Relaxed structures from a DFT study of the ligand transfer O* + COCl2 → O-COCl* + Cl*, which hands Cl to a top Al atom (originally bonded to 3 O) on bare α-Al2O3(0001)

They can include metastable forms and reference structures, such as a clean host or a free molecule. Learned potentials proposed many of the starting structures, and made any amorphous part.

A slab (Al56CCl2O85), relaxed in r2SCAN+rVV10 with the first 35 atoms held:
144
Lattice="12.5758 0 0 -6.2879 10.891 0 0 0 25" pbc="T T F"
Al 0.001 0 6
Al 8.085 1.556 6
Al 3.594 3.112 6
Al -0.897 4.668 6
Al 7.187 6.224 6
Al 2.696 7.78 6
Al -1.796 9.335 6
O 11.002 0.59 6.137
O 1.299 1.069 6.137
O 3.871 1.453 6.137
O 6.511 2.146 6.137
O 9.383 2.625 6.137
O -0.621 3.009 6.137
O 2.019 3.702 6.137
O 4.892 4.181 6.137
O 7.464 4.565 6.137
O -2.472 5.258 6.137
O 0.401 5.737 6.137
O 2.972 6.121 6.137
O 5.612 6.814 6.137
O -4.091 7.293 6.137
O -1.519 7.677 6.137
O 1.121 8.369 6.137
O 3.994 8.848 6.137
O 6.565 9.233 6.137
O -3.37 9.925 6.137
O -0.498 10.404 6.137
O 2.074 10.789 6.137
Al 5.391 1.038 7.002
Al 0.899 2.594 7.002
Al 8.984 4.149 7.002
Al 4.492 5.705 7.002
Al 0.001 7.261 7.002
Al -4.491 8.817 7.002
Al 3.594 10.373 7.002
Al 2.695 0.519 7.283
Al 10.781 2.075 7.284
Al 6.289 3.632 7.283
Al 1.796 5.188 7.284
Al -2.692 6.742 7.284
Al 5.39 8.298 7.284
Al 0.899 9.852 7.284
O 4.277 0.061 8.283
O 6.793 0.563 8.284
O 9.595 0.935 8.283
O -0.213 1.616 8.282
O 2.306 2.115 8.286
O 5.102 2.489 8.284
O 7.867 3.171 8.286
O 10.385 3.672 8.282
O 0.613 4.04 8.277
O 3.379 4.73 8.281
O 5.893 5.229 8.281
O 8.693 5.601 8.282
O -1.115 6.286 8.278
O 1.403 6.784 8.278
O 4.203 7.16 8.283
O 6.97 7.841 8.283
O -3.095 8.341 8.276
O -0.288 8.718 8.281
O 2.485 9.401 8.277
O 4.997 9.897 8.282
O -4.779 10.269 8.281
Al 0.003 0 9.178
Al 8.09 1.554 9.182
Al 3.594 3.118 9.18
Al -0.893 4.67 9.174
Al 7.185 6.224 9.178
Al 2.69 7.783 9.176
Al -1.8 9.327 9.175
Al 5.39 1.034 9.563
Al 0.9 2.593 9.582
Al 8.985 4.151 9.581
Al 4.488 5.71 9.581
Al 0.001 7.261 9.606
Al -4.492 8.815 9.579
Al 3.596 10.371 9.578
O 8.381 0.101 10.485
O 11.174 0.475 10.483
O 1.115 0.976 10.48
O 3.897 1.651 10.495
O 6.67 2.022 10.495
O 9.195 2.533 10.48
O -0.607 3.211 10.48
O 2.194 3.586 10.482
O 4.705 4.093 10.477
O 7.476 4.772 10.481
O -2.301 5.143 10.478
O 0.216 5.626 10.456
O 2.984 6.329 10.479
O 5.784 6.7 10.48
O 8.301 7.203 10.485
O -1.524 7.894 10.455
O 1.311 8.266 10.456
O 3.811 8.763 10.486
O 6.58 9.438 10.481
O -3.205 9.807 10.482
O -0.682 10.325 10.489
Al 2.694 0.511 11.483
Al 10.784 2.081 11.478
Al 6.287 3.639 11.482
Al 1.783 5.203 11.479
Al -2.674 6.744 11.478
Al 5.386 8.297 11.478
Al 0.898 9.83 11.48
Al 0.002 0.001 11.76
Al 8.089 1.551 11.768
Al 3.587 3.124 11.764
Al -0.89 4.686 11.755
Al 7.193 6.226 11.76
Al 2.675 7.774 11.759
Al -1.785 9.314 11.757
O 6.966 0.437 12.624
Al 5.387 1.041 12.574
O 9.61 1.143 12.626
O -0.399 1.524 12.624
O 2.474 2.003 12.623
O 5.112 2.708 12.616
O 7.688 3.081 12.622
O -2.01 3.566 12.62
O 0.622 4.256 12.628
O 3.187 4.645 12.626
O 6.068 5.122 12.625
O 8.713 5.812 12.625
O -1.28 6.208 12.603
O 1.55 6.677 12.608
O 4.206 7.367 12.622
O 6.784 7.747 12.624
O -2.909 8.223 12.639
O -0.267 8.883 12.592
O 2.293 9.297 12.638
O 5.174 9.781 12.624
O -4.768 10.476 12.627
O -2.194 10.845 12.62
Al 0.899 2.596 12.739
Al 8.988 4.151 12.735
Al 4.49 5.709 12.739
Al -4.489 8.815 12.716
Al 3.596 10.369 12.702
Al 0 7.253 13.031
O -0.036 7.267 14.964
Cl -0.332 9.751 15.593
C -0.166 8.087 15.838
Cl -0.178 7.594 17.479

A slab (Al56CCl2O85), relaxed in r2SCAN+rVV10 with the first 35 atoms held:
144
Lattice="12.5758 0 0 -6.2879 10.891 0 0 0 25" pbc="T T F"
Al 0.001 0 6
Al 8.085 1.556 6
Al 3.594 3.112 6
Al -0.897 4.668 6
Al 7.187 6.224 6
Al 2.696 7.78 6
Al -1.796 9.335 6
O 11.002 0.59 6.137
O 1.299 1.069 6.137
O 3.871 1.453 6.137
O 6.511 2.146 6.137
O 9.383 2.625 6.137
O -0.621 3.009 6.137
O 2.019 3.702 6.137
O 4.892 4.181 6.137
O 7.464 4.565 6.137
O -2.472 5.258 6.137
O 0.401 5.737 6.137
O 2.972 6.121 6.137
O 5.612 6.814 6.137
O -4.091 7.293 6.137
O -1.519 7.677 6.137
O 1.121 8.369 6.137
O 3.994 8.848 6.137
O 6.565 9.233 6.137
O -3.37 9.925 6.137
O -0.498 10.404 6.137
O 2.074 10.789 6.137
Al 5.391 1.038 7.002
Al 0.899 2.594 7.002
Al 8.984 4.149 7.002
Al 4.492 5.705 7.002
Al 0.001 7.261 7.002
Al -4.491 8.817 7.002
Al 3.594 10.373 7.002
Al 2.698 0.518 7.284
Al 10.779 2.075 7.283
Al 6.289 3.629 7.283
Al 1.797 5.186 7.283
Al -2.693 6.743 7.284
Al 5.391 8.299 7.283
Al 0.898 9.856 7.284
O 4.275 0.062 8.278
O 6.792 0.56 8.277
O 9.593 0.936 8.282
O -0.216 1.618 8.283
O 2.295 2.118 8.276
O 5.103 2.493 8.279
O 7.875 3.178 8.277
O 10.388 3.673 8.283
O 0.61 4.046 8.282
O 3.378 4.728 8.282
O 5.895 5.23 8.283
O 8.697 5.603 8.283
O -1.112 6.284 8.282
O 1.406 6.782 8.284
O 4.204 7.156 8.283
O 6.97 7.84 8.285
O -3.089 8.341 8.283
O -0.286 8.707 8.277
O 2.481 9.397 8.281
O 4.995 9.896 8.281
O -4.78 10.269 8.283
Al -0.001 0 9.178
Al 8.08 1.559 9.174
Al 3.592 3.104 9.172
Al -0.896 4.668 9.179
Al 7.191 6.223 9.18
Al 2.695 7.783 9.179
Al -1.79 9.338 9.176
Al 5.391 1.037 9.606
Al 0.899 2.592 9.577
Al 8.986 4.148 9.579
Al 4.492 5.702 9.569
Al 0 7.261 9.582
Al -4.487 8.819 9.582
Al 3.59 10.376 9.58
O 8.374 0.104 10.476
O 11.173 0.475 10.479
O 1.115 0.982 10.487
O 3.865 1.669 10.454
O 6.701 2.043 10.453
O 9.2 2.539 10.485
O -0.605 3.213 10.485
O 2.185 3.586 10.483
O 4.706 4.097 10.482
O 7.481 4.769 10.484
O -2.299 5.143 10.482
O 0.216 5.644 10.481
O 2.994 6.32 10.49
O 5.776 6.692 10.491
O 8.298 7.201 10.481
O -1.505 7.879 10.481
O 1.294 8.253 10.482
O 3.807 8.758 10.477
O 6.579 9.439 10.481
O -3.198 9.813 10.482
O -0.684 10.294 10.457
Al 2.718 0.521 11.482
Al 10.773 2.072 11.478
Al 6.287 3.608 11.473
Al 1.797 5.181 11.48
Al -2.69 6.748 11.478
Al 5.389 8.304 11.479
Al 0.885 9.869 11.476
Al 3.606 3.092 11.749
Al 0.005 0.001 11.76
Al 8.064 1.549 11.756
Al -0.898 4.668 11.762
Al 7.19 6.218 11.764
Al 2.689 7.789 11.761
Al -1.788 9.355 11.76
O 6.938 0.451 12.598
O 9.594 1.142 12.621
O -0.406 1.521 12.624
O 2.48 2.003 12.632
O 5.122 2.663 12.587
O 7.679 3.072 12.639
O -2.015 3.558 12.625
O 0.623 4.253 12.627
O 3.198 4.623 12.623
O 6.07 5.103 12.624
Al 4.493 5.708 12.632
O 8.711 5.808 12.625
O -1.297 6.191 12.626
O 1.577 6.669 12.624
O 4.213 7.373 12.619
O 6.789 7.747 12.622
O -2.909 8.233 12.622
O -0.276 8.923 12.628
O 2.289 9.31 12.624
O 5.169 9.786 12.623
O -4.762 10.479 12.625
O -2.176 10.877 12.618
Al 0.897 2.589 12.693
Al 8.982 4.144 12.715
Al 0.001 7.263 12.734
Al -4.487 8.818 12.736
Al 3.591 10.376 12.74
Al 5.394 1.033 13.035
O 5.561 1.278 14.956
Cl 4.051 3.3 15.449
C 5.343 2.231 15.664
Cl 6.362 2.574 16.995

A slab (Al56CCl2O85), relaxed in r2SCAN+rVV10 with the first 35 atoms held:
144
Lattice="12.5758 0 0 -6.2879 10.891 0 0 0 25" pbc="T T F"
Al 0.001 0 6
Al 8.085 1.556 6
Al 3.594 3.112 6
Al -0.897 4.668 6
Al 7.187 6.224 6
Al 2.696 7.78 6
Al -1.796 9.335 6
O 11.002 0.59 6.137
O 1.299 1.069 6.137
O 3.871 1.453 6.137
O 6.511 2.146 6.137
O 9.383 2.625 6.137
O -0.621 3.009 6.137
O 2.019 3.702 6.137
O 4.892 4.181 6.137
O 7.464 4.565 6.137
O -2.472 5.258 6.137
O 0.401 5.737 6.137
O 2.972 6.121 6.137
O 5.612 6.814 6.137
O -4.091 7.293 6.137
O -1.519 7.677 6.137
O 1.121 8.369 6.137
O 3.994 8.848 6.137
O 6.565 9.233 6.137
O -3.37 9.925 6.137
O -0.498 10.404 6.137
O 2.074 10.789 6.137
Al 5.391 1.038 7.002
Al 0.899 2.594 7.002
Al 8.984 4.149 7.002
Al 4.492 5.705 7.002
Al 0.001 7.261 7.002
Al -4.491 8.817 7.002
Al 3.594 10.373 7.002
Al 2.692 0.52 7.287
Al 10.779 2.075 7.29
Al 6.288 3.626 7.283
Al 1.797 5.183 7.282
Al -2.692 6.742 7.276
Al 5.388 8.302 7.283
Al 0.902 9.857 7.279
O 4.279 0.074 8.27
O 6.791 0.568 8.28
O 9.593 0.931 8.274
O -0.216 1.617 8.294
O 2.294 2.113 8.29
O 5.097 2.493 8.287
O 7.863 3.183 8.292
O 10.384 3.675 8.284
O 0.612 4.044 8.285
O 3.375 4.723 8.286
O 5.891 5.216 8.278
O 8.694 5.597 8.273
O -1.108 6.285 8.273
O 1.41 6.785 8.279
O 4.201 7.151 8.275
O 6.975 7.841 8.281
O -3.091 8.337 8.285
O -0.275 8.722 8.259
O 2.481 9.397 8.278
O 4.991 9.894 8.279
O -4.784 10.269 8.284
Al 7.185 6.215 9.12
Al -1.783 9.361 9.145
Al 8.089 1.554 9.175
Al 3.585 3.103 9.189
Al -0.893 4.666 9.172
Al 2.708 7.787 9.177
Al 6.276 10.884 9.193
Al 5.389 1.055 9.596
Al 0.886 2.579 9.6
Al 8.974 4.129 9.623
Al 4.466 5.688 9.582
Al 0.045 7.263 9.554
Al -4.496 8.835 9.607
Al 3.588 10.378 9.591
O 5.76 6.709 10.426
O -1.459 7.922 10.387
O -3.178 9.828 10.445
O 8.364 0.103 10.477
O 11.167 0.471 10.491
O 1.109 0.958 10.508
O 3.873 1.658 10.497
O 6.681 2.051 10.485
O 9.195 2.503 10.451
O -0.636 3.222 10.488
O 2.175 3.582 10.492
O 4.704 4.089 10.499
O 7.488 4.804 10.531
O -2.323 5.17 10.46
O 0.193 5.651 10.478
O 2.965 6.321 10.48
O 8.307 7.131 10.466
O 1.3 8.261 10.471
O 3.803 8.75 10.474
O 6.557 9.44 10.462
O -0.682 10.325 10.473
Al -2.596 6.829 11.221
Al 2.674 0.482 11.513
Al 10.755 2.076 11.483
Al 6.313 3.626 11.523
Al 1.763 5.178 11.48
Al 5.376 8.316 11.466
Al 0.893 9.862 11.472
Al 7.058 6.241 11.64
Al 8.076 1.585 11.749
Al -1.818 9.354 11.731
Al 3.582 3.096 11.77
Al -0.982 4.649 11.777
Al 2.677 7.774 11.76
Al -6.269 10.856 11.797
O -2.961 8.159 12.44
O 6.795 7.722 12.537
O 6.957 0.455 12.616
O 9.585 1.149 12.634
O -0.409 1.512 12.634
O 2.446 1.987 12.638
O 5.107 2.696 12.647
O 7.719 3.123 12.608
O 10.468 3.577 12.62
O 0.567 4.257 12.629
O 3.167 4.624 12.637
O 6.067 5.138 12.627
O -1.394 6.215 12.559
O 1.537 6.668 12.621
O 4.206 7.346 12.61
O -0.306 8.902 12.595
O 2.286 9.303 12.622
O 5.148 9.769 12.638
O -2.2 10.845 12.645
O -4.756 10.353 12.657
Al 5.384 1.034 12.803
Al 0.874 2.599 12.789
Al 4.468 5.689 12.79
Al -0.047 7.241 12.753
Al 3.577 10.381 12.795
Al -4.474 8.693 13.084
Al 9.026 3.72 13.564
O 8.662 5.637 13.712
C -3.665 6.527 14.581
O -4.151 7.67 14.657
Cl 8.993 2.967 15.546
Cl -2.496 6.138 15.812

A slab (Al56CCl2O85), relaxed in r2SCAN+rVV10 with the first 35 atoms held:
144
Lattice="12.5758 0 0 -6.2879 10.891 0 0 0 25" pbc="T T F"
Al 0.001 0 6
Al 8.085 1.556 6
Al 3.594 3.112 6
Al -0.897 4.668 6
Al 7.187 6.224 6
Al 2.696 7.78 6
Al -1.796 9.335 6
O 11.002 0.59 6.137
O 1.299 1.069 6.137
O 3.871 1.453 6.137
O 6.511 2.146 6.137
O 9.383 2.625 6.137
O -0.621 3.009 6.137
O 2.019 3.702 6.137
O 4.892 4.181 6.137
O 7.464 4.565 6.137
O -2.472 5.258 6.137
O 0.401 5.737 6.137
O 2.972 6.121 6.137
O 5.612 6.814 6.137
O -4.091 7.293 6.137
O -1.519 7.677 6.137
O 1.121 8.369 6.137
O 3.994 8.848 6.137
O 6.565 9.233 6.137
O -3.37 9.925 6.137
O -0.498 10.404 6.137
O 2.074 10.789 6.137
Al 5.391 1.038 7.002
Al 0.899 2.594 7.002
Al 8.984 4.149 7.002
Al 4.492 5.705 7.002
Al 0.001 7.261 7.002
Al -4.491 8.817 7.002
Al 3.594 10.373 7.002
Al 2.698 0.522 7.287
Al 10.779 2.073 7.276
Al 6.289 3.632 7.29
Al 1.802 5.187 7.283
Al -2.698 6.746 7.283
Al 5.391 8.294 7.279
Al 0.896 9.856 7.282
O 4.277 0.07 8.29
O 6.79 0.562 8.285
O 9.591 0.93 8.273
O -0.216 1.621 8.285
O 2.303 2.121 8.284
O 5.102 2.492 8.294
O 7.872 3.174 8.284
O 10.382 3.677 8.273
O 0.609 4.043 8.281
O 3.379 4.735 8.279
O 5.891 5.231 8.274
O 8.707 5.603 8.292
O -1.122 6.294 8.278
O 1.398 6.79 8.275
O 4.204 7.157 8.278
O 6.978 7.839 8.28
O -3.083 8.344 8.287
O -0.291 8.72 8.286
O 2.477 9.39 8.279
O 4.998 9.881 8.259
O -4.769 10.261 8.27
Al -0.904 4.674 9.12
Al -6.271 10.868 9.145
Al 8.082 1.553 9.172
Al 3.594 3.127 9.193
Al 7.183 6.222 9.175
Al 2.696 7.764 9.177
Al -1.799 9.348 9.189
Al 5.385 1.056 9.6
Al 0.918 2.589 9.607
Al 8.971 4.168 9.623
Al 4.499 5.707 9.591
Al -0.001 7.293 9.582
Al -4.475 8.809 9.595
Al 3.573 10.334 9.553
O 11.184 0.416 10.387
O 1.119 0.952 10.445
O 0.236 5.661 10.426
O 8.392 0.12 10.478
O 3.869 1.674 10.508
O 6.702 2.053 10.487
O 9.233 2.539 10.46
O -0.672 3.245 10.466
O 2.203 3.606 10.463
O 4.706 4.098 10.491
O 7.452 4.79 10.451
O -2.278 5.117 10.531
O 2.982 6.335 10.474
O 5.789 6.709 10.477
O 8.317 7.193 10.485
O -1.504 7.885 10.499
O 1.297 8.276 10.48
O 3.811 8.748 10.471
O 6.589 9.433 10.473
O -3.195 9.821 10.497
O -0.679 10.329 10.491
Al 10.806 1.947 11.221
Al 2.674 0.557 11.513
Al 6.303 3.652 11.483
Al 1.82 5.19 11.466
Al -2.711 6.724 11.524
Al 5.4 8.3 11.472
Al 0.909 9.888 11.48
Al -0.818 4.771 11.64
Al 0.028 0.011 11.731
Al 7.216 6.218 11.749
Al 8.111 1.639 11.777
Al 3.555 3.114 11.797
Al 2.7 7.799 11.76
Al -1.804 9.355 11.77
O -0.435 1.598 12.44
O 0.596 4.258 12.537
O 4.092 0.001 12.639
O 6.997 0.493 12.628
O 9.673 1.213 12.56
O 5.108 2.711 12.634
O 7.746 3.15 12.62
O 3.193 4.661 12.638
O 6.085 5.129 12.634
O 8.726 5.758 12.609
O -1.278 6.181 12.626
O 1.565 6.689 12.61
O 4.22 7.373 12.622
O 6.797 7.751 12.616
O -2.913 8.234 12.648
O -0.273 8.95 12.637
O 2.313 9.339 12.621
O 5.168 9.819 12.596
O -4.777 10.487 12.645
O 2.363 2.056 12.657
Al 5.407 1.057 12.79
Al 4.507 5.716 12.796
Al -0.002 7.29 12.788
Al -4.49 8.824 12.802
Al 3.6 10.425 12.753
Al 0.784 2.641 13.084
Al 8.59 4.327 13.564
O 10.433 3.684 13.712
C -1.496 3.024 14.582
O -0.264 2.873 14.657
Cl 7.953 4.732 15.545
Cl 10.158 2.206 15.813

A slab (Al56CCl2O85), relaxed in r2SCAN+rVV10 with the first 35 atoms held:
144
Lattice="12.5758 0 0 -6.2879 10.891 0 0 0 25" pbc="T T F"
Al 0.001 0 6
Al 8.085 1.556 6
Al 3.594 3.112 6
Al -0.897 4.668 6
Al 7.187 6.224 6
Al 2.696 7.78 6
Al -1.796 9.335 6
O 11.002 0.59 6.137
O 1.299 1.069 6.137
O 3.871 1.453 6.137
O 6.511 2.146 6.137
O 9.383 2.625 6.137
O -0.621 3.009 6.137
O 2.019 3.702 6.137
O 4.892 4.181 6.137
O 7.464 4.565 6.137
O -2.472 5.258 6.137
O 0.401 5.737 6.137
O 2.972 6.121 6.137
O 5.612 6.814 6.137
O -4.091 7.293 6.137
O -1.519 7.677 6.137
O 1.121 8.369 6.137
O 3.994 8.848 6.137
O 6.565 9.233 6.137
O -3.37 9.925 6.137
O -0.498 10.404 6.137
O 2.074 10.789 6.137
Al 5.391 1.038 7.002
Al 0.899 2.594 7.002
Al 8.984 4.149 7.002
Al 4.492 5.705 7.002
Al 0.001 7.261 7.002
Al -4.491 8.817 7.002
Al 3.594 10.373 7.002
Al 2.692 0.52 7.287
Al 10.779 2.075 7.29
Al 6.288 3.626 7.283
Al 1.797 5.183 7.282
Al -2.692 6.742 7.276
Al 5.388 8.302 7.283
Al 0.902 9.857 7.279
O 4.279 0.074 8.27
O 6.791 0.568 8.28
O 9.593 0.93 8.274
O -0.216 1.617 8.294
O 2.294 2.113 8.29
O 5.097 2.493 8.287
O 7.863 3.183 8.292
O 10.384 3.675 8.285
O 0.612 4.044 8.285
O 3.375 4.723 8.286
O 5.891 5.216 8.278
O 8.694 5.597 8.273
O -1.108 6.285 8.273
O 1.41 6.785 8.279
O 4.201 7.151 8.275
O 6.975 7.841 8.281
O -3.091 8.337 8.285
O -0.275 8.722 8.259
O 2.481 9.397 8.278
O 4.991 9.894 8.279
O -4.784 10.269 8.284
Al 7.185 6.215 9.12
Al -1.783 9.361 9.145
Al 8.089 1.554 9.175
Al 3.585 3.103 9.189
Al -0.893 4.666 9.172
Al 2.708 7.787 9.177
Al 6.276 10.884 9.193
Al 5.389 1.055 9.596
Al 0.886 2.579 9.6
Al 8.974 4.129 9.623
Al 4.466 5.688 9.583
Al 0.045 7.263 9.554
Al -4.496 8.835 9.607
Al 3.588 10.378 9.591
O 5.76 6.709 10.426
O -1.459 7.922 10.387
O -3.178 9.828 10.445
O 8.364 0.103 10.477
O 11.167 0.471 10.491
O 1.109 0.958 10.508
O 3.873 1.658 10.497
O 6.681 2.051 10.485
O 9.195 2.503 10.451
O -0.636 3.222 10.488
O 2.175 3.582 10.492
O 4.704 4.089 10.499
O 7.488 4.804 10.531
O -2.323 5.17 10.461
O 0.193 5.651 10.478
O 2.965 6.321 10.48
O 8.307 7.131 10.466
O 1.3 8.261 10.471
O 3.803 8.75 10.474
O 6.557 9.439 10.462
O -0.682 10.325 10.473
Al -2.596 6.829 11.221
Al 2.674 0.482 11.513
Al 10.755 2.076 11.483
Al 6.313 3.626 11.523
Al 1.763 5.178 11.48
Al 5.376 8.316 11.466
Al 0.893 9.862 11.472
Al 7.058 6.241 11.64
Al 8.076 1.585 11.749
Al -1.818 9.354 11.731
Al 3.582 3.096 11.77
Al -0.982 4.649 11.777
Al 2.677 7.774 11.76
Al -6.269 10.856 11.797
O -2.961 8.159 12.44
O 6.795 7.722 12.538
O 6.957 0.455 12.616
O 9.585 1.149 12.634
O -0.409 1.511 12.634
O 2.446 1.987 12.639
O 5.107 2.696 12.648
O 7.719 3.123 12.608
O 10.468 3.577 12.62
O 0.567 4.257 12.629
O 3.167 4.624 12.637
O 6.067 5.138 12.627
O -1.394 6.215 12.559
O 1.537 6.668 12.621
O 4.206 7.346 12.61
O -0.306 8.902 12.595
O 2.286 9.303 12.622
O 5.148 9.769 12.638
O -2.201 10.845 12.645
O -4.756 10.353 12.657
Al 5.384 1.034 12.803
Al 0.874 2.599 12.789
Al 4.468 5.689 12.79
Al -0.047 7.241 12.753
Al 3.577 10.381 12.795
Al -4.474 8.693 13.084
Al 9.026 3.72 13.564
O 8.662 5.637 13.712
C -3.666 6.527 14.582
O -4.151 7.67 14.657
Cl 8.993 2.967 15.546
Cl -2.496 6.138 15.812

A slab (Al56CCl2O85), relaxed in r2SCAN+rVV10 with the first 35 atoms held:
144
Lattice="12.5758 0 0 -6.2879 10.891 0 0 0 25" pbc="T T F"
Al 0.001 0 6
Al 8.085 1.556 6
Al 3.594 3.112 6
Al -0.897 4.668 6
Al 7.187 6.224 6
Al 2.696 7.78 6
Al -1.796 9.335 6
O 11.002 0.59 6.137
O 1.299 1.069 6.137
O 3.871 1.453 6.137
O 6.511 2.146 6.137
O 9.383 2.625 6.137
O -0.621 3.009 6.137
O 2.019 3.702 6.137
O 4.892 4.181 6.137
O 7.464 4.565 6.137
O -2.472 5.258 6.137
O 0.401 5.737 6.137
O 2.972 6.121 6.137
O 5.612 6.814 6.137
O -4.091 7.293 6.137
O -1.519 7.677 6.137
O 1.121 8.369 6.137
O 3.994 8.848 6.137
O 6.565 9.233 6.137
O -3.37 9.925 6.137
O -0.498 10.404 6.137
O 2.074 10.789 6.137
Al 5.391 1.038 7.002
Al 0.899 2.594 7.002
Al 8.984 4.149 7.002
Al 4.492 5.705 7.002
Al 0.001 7.261 7.002
Al -4.491 8.817 7.002
Al 3.594 10.373 7.002
Al 2.697 0.515 7.287
Al 10.786 2.077 7.283
Al 6.287 3.632 7.275
Al 1.793 5.188 7.279
Al -2.693 6.742 7.29
Al 5.393 8.299 7.282
Al 0.897 9.849 7.282
O 4.279 0.058 8.284
O 6.79 0.564 8.279
O 9.607 0.938 8.277
O -0.215 1.611 8.29
O 2.29 2.112 8.272
O 5.106 2.49 8.285
O 7.875 3.174 8.271
O 10.381 3.661 8.293
O 0.605 4.04 8.282
O 3.365 4.735 8.26
O 5.891 5.233 8.271
O 8.695 5.599 8.284
O -1.109 6.286 8.274
O 1.402 6.784 8.278
O 4.2 7.163 8.279
O 6.973 7.843 8.284
O -3.087 8.34 8.293
O -0.283 8.71 8.278
O 2.489 9.397 8.274
O 5.004 9.897 8.287
O -4.772 10.266 8.29
Al 8.094 1.559 9.112
Al 3.567 3.11 9.148
Al -0.897 4.672 9.177
Al 7.185 6.228 9.171
Al 2.682 7.786 9.177
Al -1.782 9.328 9.193
Al -6.273 10.888 9.19
Al 5.377 1.025 9.607
Al 0.884 2.584 9.597
Al 9.004 4.153 9.624
Al 4.469 5.741 9.555
Al -0.001 7.253 9.591
Al -4.471 8.813 9.6
Al 3.625 10.357 9.58
O 8.38 0.076 10.418
O 3.861 1.67 10.448
O 4.652 4.11 10.392
O 11.173 0.473 10.505
O 1.12 0.97 10.499
O 6.74 2.075 10.465
O 9.168 2.531 10.535
O -0.624 3.203 10.494
O 2.18 3.581 10.475
O 7.459 4.738 10.455
O -2.27 5.151 10.452
O 0.223 5.634 10.476
O 2.976 6.331 10.47
O 5.79 6.676 10.478
O 8.308 7.173 10.483
O -1.499 7.88 10.489
O 1.302 8.254 10.473
O 3.826 8.744 10.481
O 6.591 9.429 10.491
O -3.178 9.818 10.508
O -0.672 10.294 10.46
Al 6.166 3.673 11.236
Al 2.742 0.519 11.515
Al 10.772 2.103 11.535
Al 1.794 5.179 11.473
Al -2.684 6.717 11.48
Al 5.417 8.272 11.48
Al 0.889 9.832 11.463
Al 8.136 1.431 11.621
Al 3.591 3.086 11.735
Al -0.917 4.648 11.754
Al 7.245 6.159 11.773
Al 2.71 7.766 11.76
Al -1.775 9.37 11.798
Al -6.265 10.888 11.772
O 6.985 0.473 12.525
O 5.193 2.699 12.455
O 9.578 1.13 12.629
O 2.489 2.007 12.646
O -2.061 3.571 12.638
O 0.622 4.244 12.619
O 3.224 4.622 12.596
O 6.101 5.023 12.568
O 8.735 5.703 12.598
O -1.293 6.175 12.627
O 1.58 6.666 12.622
O 4.238 7.331 12.619
O 6.813 7.698 12.627
O -2.9 8.223 12.632
O -0.253 8.911 12.637
O 2.315 9.306 12.607
O 5.196 9.765 12.639
O -4.737 10.459 12.64
O 4.197 0.042 12.655
O -0.395 1.517 12.653
Al 0.905 2.59 12.796
Al 4.537 5.673 12.752
Al 0.002 7.246 12.801
Al -4.481 8.792 12.797
Al 3.622 10.36 12.777
Al 5.492 1.123 13.084
Al 9.339 4.416 13.583
O 7.901 3.093 13.804
O 6.29 1.767 14.67
C 7.327 2.453 14.738
Cl -2.653 5.075 15.512
Cl 8.057 2.476 16.316
